Relaxed structures: P-6m2 MoP(0001) on P4/ncc Sr3SiO5(110)

12 cells of MoP(0001) on 1 of Sr3SiO5(110), with [2-1-10] along [1-10]; the film is strained by +0.8% and −3.6% in the plane and +1.0% along its normal. The learned potential PET-MAD placed the film on the substrate, for up to three pairs of terminations. DFT then relaxed up to 6 Å on each side of the interface, with the rest of the substrate held and the rest of the film rigid, and the same atoms of each slab alone.

The interface (48 Mo, 80 O, 48 P, 16 Si and 48 Sr atoms), relaxed in r2SCAN+rVV10:
240
Lattice="9.7616 0 0 0 10.7872 0 0 0 46.08" pbc="T T F"
O 6.823 2.917 6.815
O 7.824 8.396 6.805
Sr 7.28 5.255 6.991
Sr 7.367 10.729 6.984
Sr 4.749 2.405 7.315
Sr 0.114 7.836 7.314
O 9.662 4.803 7.637
O 4.971 10.264 7.617
O 9.488 0.909 7.833
O 5.175 6.287 7.818
O 3.806 4.108 8.847
O 1.08 9.508 8.86
Sr 6.672 8.075 9.019
Si 4.853 0.073 9.114
Sr 7.974 2.668 9.056
Si 4.896 5.316 9.084
Si 0.02 5.46 9.107
Si 9.753 10.717 9.096
O 6.092 1.139 9.249
Sr 1.767 2.731 9.194
O 8.55 6.54 9.201
Sr 3.108 8.113 9.194
O 1.353 6.383 9.334
O 3.524 0.998 9.353
O 6.298 4.517 9.435
O 8.35 9.922 9.445
O 9.683 4.288 10.24
O 4.945 9.66 10.217
O 0.391 0.925 10.344
O 4.489 6.309 10.331
Sr 4.915 2.737 10.907
Sr 9.722 8.127 10.906
O 2.43 2.983 11.533
Sr 7.368 5.364 11.535
O 2.448 8.368 11.532
Sr 7.269 10.756 11.535
Sr 2.449 0.073 11.56
O 7.398 2.451 11.579
Sr 2.429 5.469 11.558
O 7.244 7.842 11.57
Sr 0 2.697 12.17
Sr 4.881 8.09 12.17
O 4.632 0.995 12.706
O 5.129 4.399 12.706
O 0.248 6.388 12.706
O 9.513 9.792 12.706
O 1.274 0.995 13.731
O 8.488 4.399 13.731
O 3.607 6.388 13.731
O 6.154 9.792 13.731
Si 0 0 13.98
Si 4.881 0 13.98
Sr 3.071 2.697 13.98
Sr 6.69 2.697 13.98
Si 0 5.394 13.98
Si 4.881 5.394 13.98
Sr 1.81 8.09 13.98
Sr 7.952 8.09 13.98
O 8.488 0.995 14.228
O 1.274 4.399 14.228
O 6.154 6.388 14.228
O 3.607 9.792 14.228
O 5.129 0.995 15.253
O 4.632 4.399 15.253
O 9.513 6.388 15.253
O 0.248 9.792 15.253
Sr 0 2.697 15.789
Sr 4.881 8.09 15.789
Sr 7.321 0.075 16.42
O 2.44 2.415 16.42
O 7.321 2.979 16.42
Sr 2.44 5.318 16.42
Sr 7.321 5.469 16.42
O 2.44 7.809 16.42
O 7.321 8.372 16.42
Sr 2.44 10.712 16.42
Sr 4.881 2.697 17.051
Sr 0 8.09 17.051
O 9.513 0.995 17.587
O 0.248 4.399 17.587
O 5.129 6.388 17.587
O 4.632 9.792 17.587
O 6.154 0.995 18.612
O 3.607 4.399 18.612
O 8.488 6.388 18.612
O 1.274 9.792 18.612
Si 0 0 18.86
Si 4.881 0 18.86
Sr 1.81 2.697 18.86
Sr 7.952 2.697 18.86
Si 0 5.394 18.86
Si 4.881 5.394 18.86
Sr 3.071 8.09 18.86
Sr 6.69 8.09 18.86
O 3.607 0.995 19.109
O 6.154 4.399 19.109
O 1.274 6.388 19.109
O 8.488 9.792 19.109
O 0.248 0.995 20.134
O 9.513 4.399 20.134
O 4.632 6.388 20.134
O 5.129 9.792 20.134
Sr 4.917 2.711 20.643
Sr 9.724 8.104 20.643
Sr 2.444 0.062 21.255
O 2.493 2.957 21.275
Sr 2.436 5.455 21.255
O 2.387 8.351 21.275
O 7.289 2.461 21.364
Sr 7.359 5.334 21.35
O 7.351 7.854 21.364
Sr 7.281 10.727 21.35
Sr 9.748 2.688 21.945
Sr 4.893 8.082 21.946
O 4.708 0.866 22.33
O 0.172 6.259 22.328
O 5.155 4.51 22.42
O 9.483 9.903 22.419
O 1.371 1.011 23.554
Sr 3.185 2.709 23.621
O 8.473 4.391 23.631
O 3.506 6.407 23.556
Sr 1.691 8.102 23.62
O 6.165 9.784 23.634
Si 0.005 0.075 23.729
Si 0.04 5.354 23.692
Si 4.872 5.468 23.73
Si 4.837 10.748 23.694
Sr 6.575 2.688 23.843
Sr 8.063 8.083 23.848
O 8.604 1.215 23.924
O 1.253 4.23 23.864
O 6.035 6.608 23.925
O 3.622 9.624 23.864
O 4.678 1.041 24.873
O 4.58 4.4 24.899
O 0.197 6.434 24.872
O 0.295 9.793 24.898
Sr 9.663 2.834 25.512
Sr 4.969 8.224 25.51
Sr 2.427 0.005 25.791
Sr 2.445 5.398 25.791
O 2.184 2.372 26.623
O 2.683 7.765 26.622
P 5.732 2.176 28.106
P 7.324 4.85 28.111
P 8.892 7.57 28.105
P 7.3 10.244 28.111
P 8.846 2.137 28.216
P 2.374 2.264 28.198
P 0.688 4.855 28.152
P 4.149 4.893 28.165
P 5.778 7.53 28.217
P 2.49 7.658 28.197
P 4.176 10.248 28.153
P 0.715 10.287 28.164
Mo 2.446 0.362 29.738
Mo 2.417 5.756 29.738
Mo 0.782 8.46 29.75
Mo 8.898 0.334 29.808
Mo 5.706 0.368 29.796
Mo 0.76 3.067 29.803
Mo 4.081 3.066 29.751
Mo 7.291 3.059 29.819
Mo 5.726 5.728 29.809
Mo 8.918 5.762 29.795
Mo 4.102 8.46 29.804
Mo 7.333 8.453 29.819
P 2.431 2.183 31.359
P 5.673 2.184 31.415
P 8.925 2.174 31.423
P 0.804 4.893 31.398
P 4.045 4.883 31.381
P 7.325 4.876 31.425
P 2.431 7.576 31.359
P 5.699 7.567 31.423
P 8.951 7.577 31.415
P 0.817 10.276 31.381
P 4.059 10.287 31.398
P 7.299 10.27 31.425
Mo 2.431 0.368 32.993
Mo 5.68 0.365 33.007
Mo 8.942 0.356 33.006
Mo 0.81 3.061 32.998
Mo 4.047 3.062 32.994
Mo 7.306 3.059 33.011
Mo 2.431 5.762 32.993
Mo 5.682 5.75 33.006
Mo 8.944 5.759 33.006
Mo 0.815 8.456 32.993
Mo 4.052 8.455 32.999
Mo 7.318 8.452 33.011
P 2.431 2.187 34.615
P 5.685 2.187 34.615
P 8.939 2.187 34.615
P 0.804 4.883 34.615
P 4.058 4.883 34.615
P 7.312 4.883 34.615
P 2.431 7.58 34.615
P 5.685 7.58 34.615
P 8.939 7.58 34.615
P 0.804 10.277 34.615
P 4.058 10.277 34.615
P 7.312 10.277 34.615
Mo 2.432 0.366 36.207
Mo 5.686 0.366 36.207
Mo 8.94 0.366 36.207
Mo 0.805 3.063 36.207
Mo 4.059 3.063 36.207
Mo 7.313 3.063 36.207
Mo 2.432 5.759 36.207
Mo 5.686 5.759 36.207
Mo 8.94 5.759 36.207
Mo 0.805 8.456 36.207
Mo 4.059 8.456 36.207
Mo 7.313 8.456 36.207
P 2.431 2.184 37.885
P 5.685 2.184 37.885
P 8.939 2.184 37.885
P 0.804 4.881 37.885
P 4.058 4.881 37.885
P 7.312 4.881 37.885
P 2.431 7.577 37.885
P 5.685 7.577 37.885
P 8.939 7.577 37.885
P 0.804 10.274 37.885
P 4.058 10.274 37.885
P 7.312 10.274 37.885
Mo 2.431 0.348 39.326
Mo 5.685 0.348 39.326
Mo 8.939 0.348 39.326
Mo 0.804 3.045 39.326
Mo 4.058 3.045 39.326
Mo 7.312 3.045 39.326
Mo 2.431 5.741 39.326
Mo 5.685 5.741 39.326
Mo 8.939 5.741 39.326
Mo 0.804 8.438 39.326
Mo 4.058 8.438 39.326
Mo 7.312 8.438 39.326

The strained slab of P-6m2 MoP(0001) alone (48 Mo and 48 P atoms), relaxed in r2SCAN+rVV10:
96
Lattice="9.7616 0 0 0 10.7872 0 0 0 25.6" pbc="T T F"
P 2.428 2.188 7.197
P 5.682 2.188 7.197
P 8.936 2.188 7.197
P 0.801 4.885 7.197
P 4.055 4.885 7.197
P 7.309 4.885 7.197
P 2.428 7.582 7.197
P 5.682 7.582 7.197
P 8.936 7.582 7.197
P 0.801 10.278 7.197
P 4.055 10.278 7.197
P 7.309 10.278 7.197
Mo 2.428 0.355 8.828
Mo 5.682 0.355 8.828
Mo 8.936 0.355 8.828
Mo 0.801 3.052 8.828
Mo 4.055 3.052 8.828
Mo 7.309 3.052 8.828
Mo 2.428 5.748 8.828
Mo 5.682 5.748 8.828
Mo 8.936 5.748 8.828
Mo 0.801 8.445 8.828
Mo 4.055 8.445 8.828
Mo 7.309 8.445 8.828
P 2.428 2.178 10.456
P 5.682 2.178 10.456
P 8.936 2.178 10.456
P 0.801 4.875 10.456
P 4.055 4.875 10.456
P 7.309 4.875 10.456
P 2.428 7.571 10.456
P 5.682 7.571 10.456
P 8.936 7.571 10.456
P 0.801 10.268 10.456
P 4.055 10.268 10.456
P 7.309 10.268 10.456
Mo 2.428 0.357 12.051
Mo 5.682 0.357 12.051
Mo 8.936 0.357 12.051
Mo 0.801 3.054 12.051
Mo 4.055 3.054 12.051
Mo 7.309 3.054 12.051
Mo 2.428 5.751 12.051
Mo 5.682 5.751 12.051
Mo 8.936 5.751 12.051
Mo 0.801 8.448 12.051
Mo 4.055 8.448 12.051
Mo 7.309 8.448 12.051
P 2.428 2.18 13.668
P 5.682 2.18 13.668
P 8.936 2.18 13.668
P 0.801 4.877 13.668
P 4.055 4.877 13.668
P 7.309 4.877 13.668
P 2.428 7.574 13.668
P 5.682 7.574 13.668
P 8.936 7.574 13.668
P 0.801 10.27 13.668
P 4.055 10.27 13.668
P 7.309 10.27 13.668
Mo 2.429 0.359 15.26
Mo 5.683 0.359 15.26
Mo 8.937 0.359 15.26
Mo 0.802 3.056 15.26
Mo 4.056 3.056 15.26
Mo 7.31 3.056 15.26
Mo 2.429 5.753 15.26
Mo 5.683 5.753 15.26
Mo 8.937 5.753 15.26
Mo 0.802 8.45 15.26
Mo 4.056 8.45 15.26
Mo 7.31 8.45 15.26
P 2.428 2.177 16.938
P 5.682 2.177 16.938
P 8.936 2.177 16.938
P 0.801 4.874 16.938
P 4.055 4.874 16.938
P 7.309 4.874 16.938
P 2.428 7.571 16.938
P 5.682 7.571 16.938
P 8.936 7.571 16.938
P 0.801 10.268 16.938
P 4.055 10.268 16.938
P 7.309 10.268 16.938
Mo 2.428 0.341 18.38
Mo 5.682 0.341 18.38
Mo 8.936 0.341 18.38
Mo 0.801 3.038 18.38
Mo 4.055 3.038 18.38
Mo 7.309 3.038 18.38
Mo 2.428 5.735 18.38
Mo 5.682 5.735 18.38
Mo 8.936 5.735 18.38
Mo 0.801 8.431 18.38
Mo 4.055 8.431 18.38
Mo 7.309 8.431 18.38

The interface (48 Mo, 80 O, 48 P, 16 Si and 48 Sr atoms), relaxed in r2SCAN+rVV10:
240
Lattice="9.7616 0 0 0 10.7872 0 0 0 48" pbc="T T F"
Sr 5.077 8.151 7.139
O 7.12 8.698 7.529
O 7.098 2.834 7.67
Sr 7.771 0.193 7.82
Sr 7.636 5.139 7.976
Sr 4.956 2.614 8.309
O 5.276 6.203 8.544
O 4.321 9.67 8.739
O 0.051 0.911 8.845
O 0.006 4.439 8.878
O 6.069 0.807 9.519
O 3.73 4.256 9.715
Si 4.945 5.325 9.908
Si 4.733 10.724 9.928
Sr 8.052 2.581 10.115
Sr 1.747 2.79 10.067
O 8.455 6.396 10.115
Sr 6.831 8.172 10.055
Si 0.106 0.001 10.191
O 3.62 1.11 10.206
O 6.244 4.34 10.192
Si 9.751 5.402 10.185
Sr 2.94 8.051 10.209
O 1.29 9.719 10.374
O 8.436 10.006 10.381
O 1.313 6.277 10.499
O 4.702 6.388 11.124
O 5.005 9.794 11.249
O 0.271 1.13 11.377
O 9.517 4.33 11.414
Sr 9.745 8.091 11.845
Sr 4.853 2.706 11.866
Sr 7.34 5.355 12.442
Sr 2.423 0.048 12.466
O 7.274 2.366 12.469
O 2.456 3 12.488
O 7.282 7.873 12.521
Sr 2.447 5.46 12.574
O 2.506 8.277 12.575
Sr 7.285 10.704 12.556
Sr 0 2.697 13.139
Sr 4.881 8.09 13.139
O 4.632 0.995 13.675
O 5.129 4.399 13.675
O 0.248 6.388 13.675
O 9.513 9.792 13.675
O 1.274 0.995 14.7
O 8.488 4.399 14.7
O 3.607 6.388 14.7
O 6.154 9.792 14.7
Si 0 0 14.949
Si 4.881 0 14.949
Sr 3.071 2.697 14.949
Sr 6.69 2.697 14.949
Si 0 5.394 14.949
Si 4.881 5.394 14.949
Sr 1.81 8.09 14.949
Sr 7.952 8.09 14.949
O 8.488 0.995 15.197
O 1.274 4.399 15.197
O 6.154 6.388 15.197
O 3.607 9.792 15.197
O 5.129 0.995 16.222
O 4.632 4.399 16.222
O 9.513 6.388 16.222
O 0.248 9.792 16.222
Sr 0 2.697 16.758
Sr 4.881 8.09 16.758
Sr 7.321 0.075 17.389
O 2.44 2.415 17.389
O 7.321 2.979 17.389
Sr 2.44 5.318 17.389
Sr 7.321 5.469 17.389
O 2.44 7.809 17.389
O 7.321 8.372 17.389
Sr 2.44 10.712 17.389
Sr 4.881 2.697 18.02
Sr 0 8.09 18.02
O 9.513 0.995 18.556
O 0.248 4.399 18.556
O 5.129 6.388 18.556
O 4.632 9.792 18.556
O 6.154 0.995 19.581
O 3.607 4.399 19.581
O 8.488 6.388 19.581
O 1.274 9.792 19.581
Si 0 0 19.83
Si 4.881 0 19.83
Sr 1.81 2.697 19.83
Sr 7.952 2.697 19.83
Si 0 5.394 19.83
Si 4.881 5.394 19.83
Sr 3.071 8.09 19.83
Sr 6.69 8.09 19.83
O 3.607 0.995 20.078
O 6.154 4.399 20.078
O 1.274 6.388 20.078
O 8.488 9.792 20.078
O 0.248 0.995 21.103
O 9.513 4.399 21.103
O 4.632 6.388 21.103
O 5.129 9.792 21.103
Sr 4.896 2.684 21.588
Sr 9.755 8.064 21.626
Sr 2.477 5.445 22.17
O 2.373 8.34 22.226
Sr 7.333 10.744 22.222
Sr 2.442 0.091 22.271
O 2.408 3 22.268
O 7.413 7.865 22.253
O 7.327 2.445 22.363
Sr 7.291 5.297 22.356
Sr 9.748 2.728 22.98
Sr 4.844 8.106 22.954
O 4.589 1.005 23.279
O 5.023 4.306 23.354
O 0.395 6.07 23.434
O 9.527 9.863 23.619
O 6.205 9.969 24.304
O 6.132 6.423 24.426
O 1.435 1.064 24.484
O 3.505 6.279 24.463
Sr 1.784 8.09 24.517
Si 4.826 0.005 24.566
Sr 3.165 2.797 24.574
Si 4.901 5.395 24.587
Sr 7.761 8.124 24.584
O 8.542 4.329 24.72
O 3.611 9.698 24.694
Sr 6.629 2.617 24.805
Si 0.142 0.116 24.855
Si 0.043 5.363 24.879
O 8.723 1.194 25.199
O 1.245 4.379 25.494
O 4.748 1.05 25.811
O 9.61 6.683 25.831
O 4.77 4.431 25.884
O 0.622 9.909 26.071
Sr 2.848 0.01 26.932
Sr 9.574 2.819 26.939
Sr 2.918 5.51 26.98
Sr 9.504 8.268 27.558
O 1.777 1.9 28.213
O 1.89 7.365 28.263
P 5.085 1.827 29.675
P 8.279 1.838 29.694
P 3.491 4.52 29.736
P 6.703 4.528 29.677
P 0.168 4.566 29.69
P 5.074 7.23 29.686
P 3.505 9.923 29.744
P 6.701 9.926 29.688
P 1.818 1.881 29.783
P 8.188 7.154 29.788
P 1.853 7.285 29.831
P 0.203 10.041 29.773
Mo 0.171 2.744 31.339
Mo 3.465 2.727 31.348
Mo 6.686 2.718 31.347
Mo 1.819 5.41 31.344
Mo 0.156 8.137 31.348
Mo 1.844 0.039 31.365
Mo 5.096 0.021 31.365
Mo 8.303 0.04 31.369
Mo 5.089 5.409 31.361
Mo 8.309 5.386 31.382
Mo 3.48 8.129 31.373
Mo 6.657 8.115 31.38
P 1.807 7.251 32.943
P 5.074 1.847 32.981
P 1.814 1.865 32.956
P 8.319 1.855 32.975
P 3.447 4.55 32.972
P 6.69 4.533 32.98
P 0.196 4.551 32.978
P 5.07 7.227 32.995
P 8.314 7.236 32.976
P 0.19 9.95 32.968
P 3.457 9.947 32.989
P 6.699 9.939 32.987
Mo 1.818 0.038 34.574
Mo 5.075 0.033 34.581
Mo 8.323 0.033 34.577
Mo 0.19 2.728 34.572
Mo 3.442 2.727 34.573
Mo 6.695 2.725 34.578
Mo 1.817 5.43 34.57
Mo 5.071 5.418 34.579
Mo 8.322 5.42 34.578
Mo 0.188 8.122 34.572
Mo 3.437 8.118 34.576
Mo 6.696 8.119 34.581
P 1.816 1.854 36.19
P 5.07 1.854 36.19
P 8.323 1.854 36.19
P 0.189 4.551 36.19
P 3.443 4.551 36.19
P 6.697 4.551 36.19
P 1.816 7.247 36.19
P 5.07 7.247 36.19
P 8.323 7.247 36.19
P 0.189 9.944 36.19
P 3.443 9.944 36.19
P 6.697 9.944 36.19
Mo 1.817 0.033 37.782
Mo 5.07 0.033 37.782
Mo 8.324 0.033 37.782
Mo 0.19 2.73 37.782
Mo 3.443 2.73 37.782
Mo 6.697 2.73 37.782
Mo 1.817 5.427 37.782
Mo 5.07 5.427 37.782
Mo 8.324 5.427 37.782
Mo 0.19 8.123 37.782
Mo 3.443 8.123 37.782
Mo 6.697 8.123 37.782
P 1.816 1.851 39.459
P 5.07 1.851 39.459
P 8.324 1.851 39.459
P 0.189 4.548 39.459
P 3.443 4.548 39.459
P 6.697 4.548 39.459
P 1.816 7.245 39.459
P 5.07 7.245 39.459
P 8.324 7.245 39.459
P 0.189 9.941 39.459
P 3.443 9.941 39.459
P 6.697 9.941 39.459
Mo 1.815 0.015 40.901
Mo 5.069 0.015 40.901
Mo 8.323 0.015 40.901
Mo 0.189 2.712 40.901
Mo 3.442 2.712 40.901
Mo 6.696 2.712 40.901
Mo 1.815 5.409 40.901
Mo 5.069 5.409 40.901
Mo 8.323 5.409 40.901
Mo 0.189 8.105 40.901
Mo 3.442 8.105 40.901
Mo 6.696 8.105 40.901

The interface (48 Mo, 80 O, 48 P, 16 Si and 48 Sr atoms), relaxed in r2SCAN+rVV10:
240
Lattice="9.7616 0 0 0 10.7872 0 0 0 48" pbc="T T F"
Sr 5.077 8.151 7.012
O 7.12 8.698 7.402
O 7.098 2.834 7.544
Sr 7.771 0.193 7.693
Sr 7.636 5.139 7.849
Sr 4.956 2.614 8.182
O 5.276 6.203 8.417
O 4.321 9.67 8.612
O 0.051 0.911 8.718
O 0.006 4.439 8.751
O 6.069 0.807 9.393
O 3.73 4.256 9.588
Si 4.945 5.325 9.781
Si 4.733 10.724 9.801
Sr 1.747 2.79 9.94
Sr 6.831 8.172 9.928
Sr 8.052 2.581 9.988
O 8.455 6.396 9.988
Si 0.106 0.001 10.064
O 3.62 1.11 10.079
O 6.244 4.34 10.065
Si 9.751 5.402 10.059
Sr 2.94 8.051 10.082
O 1.29 9.719 10.247
O 8.436 10.006 10.254
O 1.313 6.277 10.372
O 4.702 6.388 10.997
O 5.005 9.794 11.122
O 0.271 1.13 11.25
O 9.517 4.33 11.287
Sr 4.853 2.706 11.739
Sr 9.745 8.091 11.718
Sr 2.423 0.048 12.339
O 7.274 2.366 12.342
Sr 7.34 5.355 12.315
O 2.456 3 12.361
Sr 2.447 5.46 12.447
O 7.282 7.873 12.394
O 2.506 8.277 12.448
Sr 7.285 10.704 12.429
Sr 0 2.697 13.012
Sr 4.881 8.09 13.012
O 4.632 0.995 13.548
O 5.129 4.399 13.548
O 0.248 6.388 13.548
O 9.513 9.792 13.548
O 1.274 0.995 14.573
O 8.488 4.399 14.573
O 3.607 6.388 14.573
O 6.154 9.792 14.573
Si 0 0 14.822
Si 4.881 0 14.822
Sr 3.071 2.697 14.822
Sr 6.69 2.697 14.822
Si 0 5.394 14.822
Si 4.881 5.394 14.822
Sr 1.81 8.09 14.822
Sr 7.952 8.09 14.822
O 8.488 0.995 15.07
O 1.274 4.399 15.07
O 6.154 6.388 15.07
O 3.607 9.792 15.07
O 5.129 0.995 16.095
O 4.632 4.399 16.095
O 9.513 6.388 16.095
O 0.248 9.792 16.095
Sr 0 2.697 16.631
Sr 4.881 8.09 16.631
Sr 7.321 0.075 17.262
O 2.44 2.415 17.262
O 7.321 2.979 17.262
Sr 2.44 5.318 17.262
Sr 7.321 5.469 17.262
O 2.44 7.809 17.262
O 7.321 8.372 17.262
Sr 2.44 10.712 17.262
Sr 4.881 2.697 17.893
Sr 0 8.09 17.893
O 9.513 0.995 18.429
O 0.248 4.399 18.429
O 5.129 6.388 18.429
O 4.632 9.792 18.429
O 6.154 0.995 19.454
O 3.607 4.399 19.454
O 8.488 6.388 19.454
O 1.274 9.792 19.454
Si 0 0 19.703
Si 4.881 0 19.703
Sr 1.81 2.697 19.703
Sr 7.952 2.697 19.703
Si 0 5.394 19.703
Si 4.881 5.394 19.703
Sr 3.071 8.09 19.703
Sr 6.69 8.09 19.703
O 3.607 0.995 19.951
O 6.154 4.399 19.951
O 1.274 6.388 19.951
O 8.488 9.792 19.951
O 0.248 0.995 20.976
O 9.513 4.399 20.976
O 4.632 6.388 20.976
O 5.129 9.792 20.976
Sr 4.902 2.694 21.465
Sr 9.745 8.067 21.48
Sr 2.458 5.442 22.033
Sr 2.457 0.095 22.128
O 2.417 2.984 22.137
O 7.402 7.86 22.142
O 2.372 8.355 22.078
Sr 7.323 10.752 22.098
O 7.327 2.46 22.244
Sr 7.285 5.293 22.243
Sr 9.755 2.72 22.849
Sr 4.843 8.1 22.823
O 4.62 0.995 23.155
O 5.029 4.296 23.287
O 0.339 6.118 23.283
O 9.55 9.85 23.47
O 6.214 9.946 24.185
O 3.466 6.296 24.293
Sr 1.78 8.116 24.346
O 1.444 1.048 24.428
Sr 3.191 2.787 24.433
O 6.096 6.433 24.351
Si 4.845 10.784 24.445
Si 4.854 5.412 24.497
Sr 7.76 8.102 24.455
O 8.516 4.375 24.581
O 3.615 9.703 24.569
Si 0.128 0.096 24.714
Sr 6.635 2.634 24.685
Si 0.068 5.341 24.708
O 8.704 1.183 25.004
O 1.249 4.27 25.197
O 4.76 1.044 25.692
O 4.639 4.483 25.81
O 0.075 6.602 25.761
O 0.568 9.889 25.947
Sr 9.672 2.718 26.731
Sr 2.815 0.013 26.763
Sr 2.695 5.561 26.788
Sr 9.484 8.229 27.409
O 1.68 1.792 28.462
O 1.75 7.229 28.55
Mo 6.589 0.948 29.833
Mo 0.188 0.961 29.811
Mo 1.701 3.53 29.79
Mo 5.027 3.737 29.82
Mo 8.211 3.738 29.844
Mo 6.562 6.398 29.845
Mo 3.218 1.006 29.856
Mo 0.243 6.302 29.868
Mo 3.275 6.419 29.873
Mo 1.767 8.937 29.857
Mo 5.026 9.108 29.863
Mo 8.079 9.16 29.918
P 8.24 1.843 31.225
P 4.95 1.87 31.227
P 3.331 4.509 31.236
P 8.262 7.223 31.235
P 0.113 4.476 31.295
P 6.599 4.561 31.303
P 4.965 7.259 31.292
P 0.103 9.891 31.259
P 3.348 9.929 31.287
P 1.695 1.823 31.429
P 6.549 9.977 31.381
P 1.72 7.216 31.462
Mo 0.062 0.95 32.97
Mo 3.362 0.964 32.977
Mo 6.588 0.991 32.966
Mo 1.726 3.661 32.979
Mo 4.972 3.669 32.952
Mo 8.211 3.657 32.96
Mo 0.068 6.341 32.981
Mo 3.367 6.34 32.986
Mo 6.604 6.362 32.964
Mo 1.717 9.069 32.988
Mo 4.96 9.063 32.985
Mo 8.215 9.056 32.973
P 1.711 1.834 34.569
P 8.217 1.844 34.561
P 4.972 1.851 34.562
P 0.081 4.529 34.568
P 3.352 4.529 34.567
P 6.593 4.54 34.56
P 1.715 7.23 34.572
P 4.977 7.233 34.568
P 8.217 7.238 34.56
P 0.08 9.927 34.565
P 3.342 9.935 34.574
P 6.597 9.94 34.566
Mo 0.087 0.968 36.178
Mo 3.341 0.968 36.178
Mo 6.595 0.968 36.178
Mo 1.714 3.664 36.178
Mo 4.968 3.664 36.178
Mo 8.222 3.664 36.178
Mo 0.087 6.361 36.178
Mo 3.341 6.361 36.178
Mo 6.595 6.361 36.178
Mo 1.714 9.058 36.178
Mo 4.968 9.058 36.178
Mo 8.222 9.058 36.178
P 1.713 1.848 37.791
P 4.967 1.848 37.791
P 8.221 1.848 37.791
P 0.086 4.545 37.791
P 3.34 4.545 37.791
P 6.594 4.545 37.791
P 1.713 7.242 37.791
P 4.967 7.242 37.791
P 8.221 7.242 37.791
P 0.086 9.939 37.791
P 3.34 9.939 37.791
P 6.594 9.939 37.791
Mo 0.086 0.966 39.383
Mo 3.339 0.966 39.383
Mo 6.593 0.966 39.383
Mo 1.713 3.662 39.383
Mo 4.966 3.662 39.383
Mo 8.22 3.662 39.383
Mo 0.086 6.359 39.383
Mo 3.339 6.359 39.383
Mo 6.593 6.359 39.383
Mo 1.713 9.056 39.383
Mo 4.966 9.056 39.383
Mo 8.22 9.056 39.383
P 1.713 1.844 41.002
P 4.966 1.844 41.002
P 8.22 1.844 41.002
P 0.086 4.541 41.002
P 3.34 4.541 41.002
P 6.593 4.541 41.002
P 1.713 7.238 41.002
P 4.966 7.238 41.002
P 8.22 7.238 41.002
P 0.086 9.934 41.002
P 3.34 9.934 41.002
P 6.593 9.934 41.002

The strained slab of P-6m2 MoP(0001) alone (48 Mo and 48 P atoms), relaxed in r2SCAN+rVV10:
96
Lattice="9.7616 0 0 0 10.7872 0 0 0 25.6" pbc="T T F"
Mo 0.084 0.968 7.245
Mo 3.338 0.968 7.245
Mo 6.591 0.968 7.245
Mo 1.711 3.665 7.245
Mo 4.964 3.665 7.245
Mo 8.218 3.665 7.245
Mo 0.084 6.361 7.245
Mo 3.338 6.361 7.245
Mo 6.591 6.361 7.245
Mo 1.711 9.058 7.245
Mo 4.964 9.058 7.245
Mo 8.218 9.058 7.245
P 1.711 1.825 8.658
P 4.965 1.825 8.658
P 8.218 1.825 8.658
P 0.084 4.522 8.658
P 3.338 4.522 8.658
P 6.591 4.522 8.658
P 1.711 7.219 8.658
P 4.965 7.219 8.658
P 8.218 7.219 8.658
P 0.084 9.916 8.658
P 3.338 9.916 8.658
P 6.591 9.916 8.658
Mo 0.084 0.954 10.347
Mo 3.338 0.954 10.347
Mo 6.591 0.954 10.347
Mo 1.711 3.651 10.347
Mo 4.964 3.651 10.347
Mo 8.218 3.651 10.347
Mo 0.084 6.348 10.347
Mo 3.338 6.348 10.347
Mo 6.591 6.348 10.347
Mo 1.711 9.044 10.347
Mo 4.964 9.044 10.347
Mo 8.218 9.044 10.347
P 1.711 1.83 11.939
P 4.964 1.83 11.939
P 8.218 1.83 11.939
P 0.084 4.527 11.939
P 3.338 4.527 11.939
P 6.591 4.527 11.939
P 1.711 7.223 11.939
P 4.964 7.223 11.939
P 8.218 7.223 11.939
P 0.084 9.92 11.939
P 3.338 9.92 11.939
P 6.591 9.92 11.939
Mo 0.084 0.956 13.555
Mo 3.337 0.956 13.555
Mo 6.591 0.956 13.555
Mo 1.711 3.653 13.555
Mo 4.964 3.653 13.555
Mo 8.218 3.653 13.555
Mo 0.084 6.35 13.555
Mo 3.337 6.35 13.555
Mo 6.591 6.35 13.555
Mo 1.711 9.047 13.555
Mo 4.964 9.047 13.555
Mo 8.218 9.047 13.555
P 1.71 1.837 15.167
P 4.963 1.837 15.167
P 8.217 1.837 15.167
P 0.083 4.534 15.167
P 3.336 4.534 15.167
P 6.59 4.534 15.167
P 1.71 7.231 15.167
P 4.963 7.231 15.167
P 8.217 7.231 15.167
P 0.083 9.928 15.167
P 3.336 9.928 15.167
P 6.59 9.928 15.167
Mo 0.082 0.955 16.76
Mo 3.336 0.955 16.76
Mo 6.59 0.955 16.76
Mo 1.709 3.651 16.76
Mo 4.963 3.651 16.76
Mo 8.217 3.651 16.76
Mo 0.082 6.348 16.76
Mo 3.336 6.348 16.76
Mo 6.59 6.348 16.76
Mo 1.709 9.045 16.76
Mo 4.963 9.045 16.76
Mo 8.217 9.045 16.76
P 1.709 1.833 18.378
P 4.963 1.833 18.378
P 8.217 1.833 18.378
P 0.082 4.53 18.378
P 3.336 4.53 18.378
P 6.59 4.53 18.378
P 1.709 7.226 18.378
P 4.963 7.226 18.378
P 8.217 7.226 18.378
P 0.082 9.923 18.378
P 3.336 9.923 18.378
P 6.59 9.923 18.378
